Relaxed structures from a DFT study of P substituting for Ru at the Σ3 (111)[1-10] symmetric tilt grain boundary in CsCl-type RuAl

They can include metastable forms and reference structures, such as a clean host or a free molecule. Learned potentials proposed many of the starting structures, and made any amorphous part.

A periodic cell (56 Al, 1 P and 55 Ru atoms), relaxed in r2SCAN with the first 20 atoms held:
112
Lattice="8.4373 0 0 4.2186 7.3069 0 0 0 24.9677" pbc="T T T"
Al 4.219 1.218 0
Al 8.437 1.218 0
Al 6.328 4.871 0
Al 10.547 4.871 0
Ru 2.109 0 1.16
Ru 6.328 0 1.16
Ru 4.219 3.653 1.16
Ru 8.437 3.653 1.16
Al 2.109 2.436 1.958
Al 6.328 2.436 1.958
Al 4.219 6.089 1.958
Al 8.437 6.089 1.958
Al 2.109 2.436 23.01
Al 6.328 2.436 23.01
Al 4.219 6.089 23.01
Al 8.437 6.089 23.01
Ru 2.109 0 23.808
Ru 6.328 0 23.808
Ru 4.219 3.653 23.808
Ru 8.437 3.653 23.808
Ru 4.219 1.218 2.614
Ru 8.436 1.218 2.614
Ru 6.328 4.869 2.614
Ru 10.546 4.87 2.614
Al 6.328 7.306 3.737
Al 4.218 3.653 3.757
Al 8.438 3.653 3.758
Al 10.547 7.305 3.757
Ru 2.11 2.436 4.492
Ru 6.329 2.435 4.488
Ru 4.219 6.088 4.491
Ru 8.438 6.088 4.491
Al 4.225 1.221 5.359
Al 8.431 1.221 5.359
Al 6.328 4.864 5.359
Al 10.547 4.871 5.374
Ru 2.11 0 6.21
Ru 4.209 3.66 6.255
Ru 8.448 3.66 6.255
Ru 10.547 7.295 6.253
Al 2.11 2.437 7.126
Al 6.328 2.436 7.097
Al 4.219 6.091 7.126
Al 8.437 6.091 7.126
Ru 4.211 1.215 7.988
Ru 8.445 1.215 7.989
Ru 6.328 4.881 7.988
Ru 10.547 4.873 8.057
Al 2.11 0.002 8.659
Al 4.215 3.657 8.764
Al 8.442 3.658 8.765
Al 10.547 7.305 8.762
Ru 6.329 2.436 9.739
Ru 2.11 2.307 9.914
Ru 4.335 6.156 9.917
Ru 8.322 6.157 9.917
Al 4.319 1.278 10.495
Al 8.338 1.277 10.497
Al 6.329 4.754 10.496
Al 10.547 4.872 10.566
P 2.11 -0.001 11.157
Ru 4.208 3.662 11.376
Ru 8.45 3.662 11.377
Ru 10.548 7.293 11.373
Al 6.328 2.437 12.385
Al 2.11 2.415 12.537
Al 4.239 6.103 12.54
Al 8.417 6.103 12.54
Ru 2.11 0.002 13.445
Ru 6.327 0.034 13.687
Ru 4.247 3.637 13.69
Ru 8.407 3.637 13.692
Al 4.151 1.179 14.42
Al 8.504 1.178 14.42
Al 6.327 4.953 14.421
Al 10.546 4.873 14.469
Ru 6.328 2.439 15.033
Ru 2.109 2.474 15.147
Ru 4.186 6.072 15.15
Ru 8.469 6.072 15.151
Al 2.109 0.002 16.116
Al 6.327 0.004 16.257
Al 4.22 3.655 16.259
Al 8.436 3.655 16.26
Ru 4.213 1.217 16.969
Ru 8.441 1.217 16.969
Ru 6.328 4.878 16.97
Ru 10.547 4.872 17.016
Al 2.108 2.433 17.849
Al 6.327 2.437 17.831
Al 4.222 6.093 17.849
Al 8.434 6.092 17.849
Ru 2.11 0.001 18.691
Ru 6.328 0.004 18.736
Ru 4.221 3.653 18.736
Ru 8.433 3.652 18.737
Al 4.214 1.215 19.603
Al 8.442 1.215 19.602
Al 6.327 4.877 19.603
Al 10.546 4.871 19.621
Ru 2.109 2.434 20.477
Ru 6.328 2.435 20.472
Ru 4.219 6.088 20.477
Ru 8.436 6.089 20.477
Al 6.327 0.001 21.222
Al 4.22 3.651 21.222
Al 8.435 3.651 21.222
Al 6.328 7.306 21.201
Ru 8.438 1.217 22.35
Ru 6.328 4.872 22.35
Ru 10.547 4.87 22.35
Ru 4.218 1.217 22.35

A slab (56 Al, 1 P and 55 Ru atoms, net moment 7.3 μB), relaxed in r2SCAN with the first 20 atoms held:
112
Lattice="8.4373 0 0 4.2186 7.3069 0 0 0 36.33" pbc="T T F"
Al 2.105 2.441 15.773
Al 6.323 2.441 15.773
Al 4.214 6.095 15.773
Al 8.433 6.095 15.773
Ru 2.105 0.006 16.574
Ru 6.323 0.006 16.574
Ru 4.214 3.659 16.574
Ru 8.433 3.659 16.574
Al 4.214 1.224 17.731
Al 8.433 1.224 17.731
Al 6.323 4.877 17.731
Al 10.542 4.877 17.731
Ru 2.105 0.006 18.892
Ru 6.323 0.006 18.892
Ru 4.214 3.659 18.892
Ru 8.433 3.659 18.892
Al 2.105 2.441 19.678
Al 6.323 2.441 19.678
Al 4.214 6.095 19.678
Al 8.433 6.095 19.678
Ru 6.32 0.138 6.534
Ru 4.238 3.601 6.576
Ru 8.412 3.61 6.579
Al 4.056 1.111 7.208
Al 8.585 1.115 7.211
Al 6.321 5.003 7.233
Al 10.548 4.951 7.157
Ru 6.322 2.426 7.829
Ru 2.103 2.549 7.925
Ru 8.474 6.045 7.965
Ru 4.175 6.051 7.97
Al 2.105 0.007 8.87
Al 6.324 0.01 8.999
Al 4.238 3.657 9.026
Al 8.407 3.654 9.029
Ru 4.196 1.214 9.742
Ru 8.45 1.214 9.744
Ru 6.323 4.897 9.766
Ru 10.541 4.873 9.787
Al 2.105 2.439 10.621
Al 6.323 2.437 10.602
Al 4.212 6.097 10.63
Al 8.434 6.097 10.629
Ru 2.105 0.006 11.454
Ru 6.323 0.008 11.489
Ru 4.216 3.656 11.497
Ru 8.431 3.656 11.498
Al 4.209 1.219 12.374
Al 8.437 1.219 12.375
Al 6.323 4.883 12.385
Al 10.542 4.878 12.386
Ru 2.105 2.441 13.242
Ru 6.323 2.44 13.232
Ru 4.214 6.095 13.244
Ru 8.433 6.095 13.244
Al 2.105 0.006 13.965
Al 6.323 0.008 13.982
Al 4.216 3.657 13.986
Al 8.431 3.657 13.987
Ru 4.213 1.224 15.111
Ru 8.433 1.224 15.111
Ru 6.323 4.879 15.112
Ru 10.542 4.877 15.112
Ru 4.214 1.224 20.35
Ru 8.433 1.221 20.357
Ru 6.321 4.879 20.357
Ru 10.545 4.879 20.357
Al 2.103 0.003 21.488
Al 6.325 0.004 21.487
Al 4.214 3.66 21.488
Al 8.433 3.658 21.475
Ru 2.101 2.442 22.213
Ru 6.327 2.442 22.213
Ru 4.214 6.094 22.22
Ru 8.433 6.091 22.213
Al 4.214 1.223 23.03
Al 8.433 1.22 23.086
Al 6.322 4.878 23.086
Al 10.544 4.878 23.086
Ru 2.108 0.008 23.991
Ru 6.321 0.008 23.99
Ru 4.214 3.655 23.989
Ru 8.433 3.658 23.966
Al 2.088 2.452 24.813
Al 6.34 2.452 24.813
Al 4.214 6.094 24.825
Al 8.433 6.075 24.813
Ru 4.214 1.224 25.605
Ru 8.433 1.217 25.7
Ru 6.318 4.88 25.701
Ru 10.548 4.88 25.701
Al 8.433 3.659 26.539
Al 2.103 0.005 26.59
Al 6.325 0.005 26.59
Al 4.214 3.662 26.587
Ru 2.097 2.447 27.395
Ru 6.331 2.447 27.395
Ru 4.214 6.094 27.441
Ru 8.433 6.085 27.394
Al 4.214 1.224 28.039
Al 8.433 1.2 28.285
Al 6.303 4.89 28.286
Al 10.563 4.89 28.286
Ru 8.433 3.66 29.122
Ru 2.193 0.059 29.226
Ru 6.235 0.059 29.226
Ru 4.214 3.557 29.223
Al 2.031 2.486 29.885
Al 6.397 2.486 29.885
Al 8.433 6.011 29.882
Al 4.214 6.097 29.863
P 4.214 1.225 30.472

A slab (56 Al, 1 P and 55 Ru atoms, net moment 2.5 μB), relaxed in r2SCAN with the first 20 atoms held:
112
Lattice="8.4373 0 0 4.2186 7.3069 0 0 0 36.33" pbc="T T F"
Al 2.105 2.441 15.773
Al 6.323 2.441 15.773
Al 4.214 6.095 15.773
Al 8.433 6.095 15.773
Ru 2.105 0.006 16.574
Ru 6.323 0.006 16.574
Ru 4.214 3.659 16.574
Ru 8.433 3.659 16.574
Al 4.214 1.224 17.731
Al 8.433 1.224 17.731
Al 6.323 4.877 17.731
Al 10.542 4.877 17.731
Ru 2.105 0.006 18.892
Ru 6.323 0.006 18.892
Ru 4.214 3.659 18.892
Ru 8.433 3.659 18.892
Al 2.105 2.441 19.678
Al 6.323 2.441 19.678
Al 4.214 6.095 19.678
Al 8.433 6.095 19.678
P 2.104 2.441 6.141
Ru 2.105 0.225 6.376
Ru 4.024 3.55 6.375
Ru 8.623 3.55 6.375
Ru 6.323 0.008 6.58
Al 6.323 4.876 7.209
Al 4.116 1.281 7.362
Al 8.53 1.28 7.361
Al 10.542 4.766 7.361
Ru 6.324 2.391 7.914
Ru 4.172 6.121 7.914
Ru 8.475 6.12 7.913
Al 4.227 3.668 8.888
Al 8.42 3.668 8.889
Al 6.324 7.298 8.889
Al 6.323 0.006 9.024
Ru 6.324 4.877 9.737
Ru 4.213 1.225 9.837
Ru 8.434 1.225 9.837
Ru 10.542 4.876 9.836
Al 6.323 2.467 10.595
Al 4.235 6.082 10.595
Al 8.412 6.082 10.595
Al 2.105 2.442 10.695
Ru 2.105 0.014 11.447
Ru 4.207 3.655 11.448
Ru 8.439 3.655 11.448
Ru 6.323 0.006 11.512
Al 4.208 1.227 12.429
Al 8.439 1.227 12.429
Al 6.323 4.877 12.364
Al 10.542 4.87 12.428
Ru 6.323 2.442 13.236
Ru 4.215 6.094 13.235
Ru 8.432 6.094 13.235
Ru 2.105 2.442 13.267
Al 6.323 0.005 13.988
Al 4.223 3.664 13.968
Al 8.424 3.664 13.968
Al 6.323 7.302 13.968
Ru 4.215 1.223 15.115
Ru 8.431 1.223 15.116
Ru 6.324 4.878 15.102
Ru 10.542 4.879 15.115
Ru 4.214 1.224 20.356
Ru 8.433 1.224 20.355
Ru 6.324 4.877 20.354
Ru 10.542 4.877 20.355
Al 2.105 0.005 21.484
Al 6.323 0.005 21.484
Al 4.214 3.659 21.484
Al 8.433 3.659 21.484
Ru 2.105 2.441 22.214
Ru 6.323 2.441 22.214
Ru 4.214 6.095 22.214
Ru 8.433 6.095 22.214
Al 4.214 1.224 23.081
Al 8.433 1.224 23.081
Al 6.323 4.877 23.08
Al 10.542 4.877 23.081
Ru 2.105 0.006 23.981
Ru 6.323 0.006 23.98
Ru 4.214 3.659 23.981
Ru 8.433 3.659 23.981
Al 2.105 2.441 24.809
Al 6.323 2.441 24.809
Al 4.214 6.094 24.809
Al 8.433 6.094 24.809
Ru 4.214 1.222 25.696
Ru 8.433 1.222 25.696
Ru 6.323 4.876 25.696
Ru 10.542 4.876 25.696
Al 2.105 0.004 26.571
Al 6.323 0.004 26.571
Al 4.214 3.658 26.571
Al 8.433 3.658 26.571
Ru 2.105 2.44 27.387
Ru 6.323 2.44 27.387
Ru 4.214 6.093 27.387
Ru 8.433 6.093 27.387
Al 4.214 1.222 28.251
Al 8.433 1.222 28.251
Al 6.323 4.876 28.251
Al 10.542 4.876 28.251
Ru 2.105 0.004 29.178
Ru 6.323 0.004 29.178
Ru 4.214 3.658 29.178
Ru 8.433 3.658 29.178
Al 2.105 2.438 29.837
Al 6.323 2.438 29.837
Al 4.214 6.092 29.837
Al 8.433 6.092 29.837

A slab (56 Al, 1 P and 55 Ru atoms, net moment 6.6 μB), relaxed in r2SCAN with the first 20 atoms held:
112
Lattice="8.4373 0 0 4.2186 7.3069 0 0 0 36.33" pbc="T T F"
Al 2.105 2.441 15.773
Al 6.323 2.441 15.773
Al 4.214 6.095 15.773
Al 8.433 6.095 15.773
Ru 2.105 0.006 16.574
Ru 6.323 0.006 16.574
Ru 4.214 3.659 16.574
Ru 8.433 3.659 16.574
Al 4.214 1.224 17.731
Al 8.433 1.224 17.731
Al 6.323 4.877 17.731
Al 10.542 4.877 17.731
Ru 2.105 0.006 18.892
Ru 6.323 0.006 18.892
Ru 4.214 3.659 18.892
Ru 8.433 3.659 18.892
Al 2.105 2.441 19.678
Al 6.323 2.441 19.678
Al 4.214 6.095 19.678
Al 8.433 6.095 19.678
Ru 8.225 3.539 6.438
P 2.319 0.13 6.54
Ru 4.187 3.786 6.502
Ru 10.641 7.226 6.501
Al 8.512 1.166 7.249
Al 10.338 4.762 7.197
Al 4.375 1.315 7.25
Al 6.311 4.973 7.253
Ru 2.15 2.35 7.926
Ru 6.431 2.503 7.917
Ru 4.106 6.034 7.912
Ru 8.373 6.18 7.927
Al 6.292 0.041 8.974
Al 4.229 3.617 8.974
Al 8.477 3.687 8.959
Al 6.291 7.295 9.028
Ru 10.555 4.885 9.74
Ru 4.206 1.221 9.774
Ru 8.431 1.214 9.75
Ru 6.314 4.882 9.752
Al 2.097 2.446 10.611
Al 6.325 2.443 10.617
Al 4.218 6.098 10.632
Al 8.433 6.088 10.61
Ru 2.107 0.008 11.501
Ru 6.321 0.003 11.482
Ru 4.21 3.66 11.482
Ru 8.433 3.66 11.473
Al 4.217 1.226 12.392
Al 8.432 1.225 12.379
Al 6.323 4.877 12.381
Al 10.538 4.875 12.376
Ru 2.104 2.441 13.242
Ru 6.326 2.443 13.24
Ru 4.212 6.095 13.246
Ru 8.432 6.095 13.242
Al 2.103 0.005 13.989
Al 6.323 0.005 13.979
Al 4.213 3.659 13.978
Al 8.434 3.66 13.975
Ru 4.215 1.225 15.113
Ru 8.43 1.226 15.112
Ru 6.324 4.875 15.112
Ru 10.543 4.878 15.114
Ru 4.214 1.224 20.354
Ru 8.432 1.224 20.354
Ru 6.324 4.877 20.354
Ru 10.542 4.877 20.354
Al 2.105 0.005 21.483
Al 6.324 0.005 21.484
Al 4.214 3.659 21.484
Al 8.433 3.659 21.484
Ru 2.105 2.441 22.214
Ru 6.323 2.441 22.214
Ru 4.214 6.095 22.214
Ru 8.433 6.095 22.214
Al 4.214 1.224 23.08
Al 8.433 1.224 23.08
Al 6.323 4.877 23.08
Al 10.542 4.877 23.08
Ru 2.105 0.006 23.98
Ru 6.323 0.006 23.98
Ru 4.214 3.659 23.98
Ru 8.433 3.659 23.98
Al 2.105 2.441 24.809
Al 6.323 2.441 24.809
Al 4.214 6.094 24.809
Al 8.433 6.094 24.809
Ru 4.214 1.222 25.696
Ru 8.433 1.222 25.696
Ru 6.323 4.876 25.696
Ru 10.542 4.876 25.696
Al 2.105 0.004 26.57
Al 6.323 0.004 26.571
Al 4.214 3.658 26.571
Al 8.433 3.658 26.571
Ru 2.105 2.439 27.387
Ru 6.323 2.439 27.387
Ru 4.214 6.093 27.387
Ru 8.433 6.093 27.387
Al 4.214 1.222 28.25
Al 8.433 1.222 28.25
Al 6.323 4.876 28.25
Al 10.542 4.876 28.25
Ru 2.105 0.004 29.177
Ru 6.323 0.004 29.177
Ru 4.214 3.658 29.177
Ru 8.433 3.658 29.177
Al 2.105 2.438 29.837
Al 6.323 2.438 29.837
Al 4.214 6.092 29.837
Al 8.433 6.092 29.837

A slab (56 Al and 56 Ru atoms, net moment 8.7 μB), relaxed in r2SCAN with the first 20 atoms held:
112
Lattice="8.4373 0 0 4.2186 7.3069 0 0 0 36.33" pbc="T T F"
Al 2.105 2.441 15.773
Al 6.323 2.441 15.773
Al 4.214 6.095 15.773
Al 8.433 6.095 15.773
Ru 2.105 0.006 16.574
Ru 6.323 0.006 16.574
Ru 4.214 3.659 16.574
Ru 8.433 3.659 16.574
Al 4.214 1.224 17.731
Al 8.433 1.224 17.731
Al 6.323 4.877 17.731
Al 10.542 4.877 17.731
Ru 2.105 0.006 18.892
Ru 6.323 0.006 18.892
Ru 4.214 3.659 18.892
Ru 8.433 3.659 18.892
Al 2.105 2.441 19.678
Al 6.323 2.441 19.678
Al 4.214 6.095 19.678
Al 8.433 6.095 19.678
Ru 6.329 0.142 6.533
Ru 4.235 3.61 6.581
Ru 8.415 3.596 6.576
Al 4.062 1.113 7.211
Al 8.594 1.107 7.207
Al 6.331 5 7.234
Al 10.535 4.958 7.155
Ru 6.325 2.426 7.829
Ru 2.106 2.552 7.922
Ru 4.176 6.043 7.966
Ru 8.472 6.051 7.973
Al 2.106 0.006 8.87
Al 6.324 0.009 8.998
Al 4.24 3.653 9.031
Al 8.408 3.658 9.027
Ru 4.197 1.214 9.744
Ru 8.451 1.214 9.74
Ru 6.323 4.897 9.767
Ru 10.543 4.873 9.786
Al 2.105 2.439 10.621
Al 6.324 2.437 10.602
Al 4.212 6.097 10.629
Al 8.435 6.096 10.63
Ru 2.105 0.006 11.454
Ru 6.324 0.008 11.488
Ru 4.216 3.656 11.499
Ru 8.431 3.656 11.498
Al 4.21 1.219 12.375
Al 8.438 1.219 12.373
Al 6.324 4.883 12.385
Al 10.542 4.878 12.386
Ru 2.105 2.441 13.242
Ru 6.324 2.44 13.232
Ru 4.215 6.095 13.244
Ru 8.433 6.095 13.244
Al 2.105 0.006 13.965
Al 6.324 0.008 13.982
Al 4.216 3.657 13.987
Al 8.431 3.657 13.987
Ru 4.213 1.223 15.111
Ru 8.434 1.223 15.111
Ru 6.323 4.879 15.112
Ru 10.542 4.877 15.112
Ru 4.214 1.224 20.349
Ru 8.433 1.222 20.356
Ru 6.321 4.879 20.355
Ru 10.544 4.879 20.355
Al 2.104 0.005 21.488
Al 6.324 0.005 21.487
Al 4.214 3.659 21.487
Al 8.433 3.659 21.471
Ru 2.102 2.443 22.213
Ru 6.326 2.443 22.213
Ru 4.214 6.095 22.219
Ru 8.433 6.092 22.213
Al 4.214 1.224 23.042
Al 8.433 1.221 23.084
Al 6.321 4.879 23.084
Al 10.544 4.879 23.084
Ru 2.106 0.007 23.991
Ru 6.322 0.007 23.991
Ru 4.214 3.659 23.991
Ru 8.433 3.66 23.957
Al 2.089 2.451 24.814
Al 6.339 2.451 24.814
Al 4.214 6.097 24.821
Al 8.433 6.078 24.814
Ru 4.214 1.224 25.619
Ru 8.433 1.216 25.705
Ru 6.315 4.882 25.704
Ru 10.55 4.882 25.704
Al 8.433 3.661 26.504
Al 2.107 0.008 26.59
Al 6.321 0.008 26.59
Al 4.214 3.657 26.59
Ru 2.085 2.454 27.395
Ru 6.343 2.454 27.395
Ru 4.214 6.095 27.44
Ru 8.433 6.072 27.395
Al 4.214 1.225 28.061
Al 8.433 1.182 28.298
Al 6.288 4.899 28.298
Al 10.578 4.899 28.298
Ru 8.433 3.659 29.055
Ru 2.195 0.058 29.229
Ru 6.234 0.058 29.228
Ru 4.214 3.556 29.228
Al 1.988 2.509 29.928
Al 6.44 2.509 29.928
Al 8.433 5.959 29.928
Al 4.214 6.095 29.877
Ru 4.214 1.223 30.506
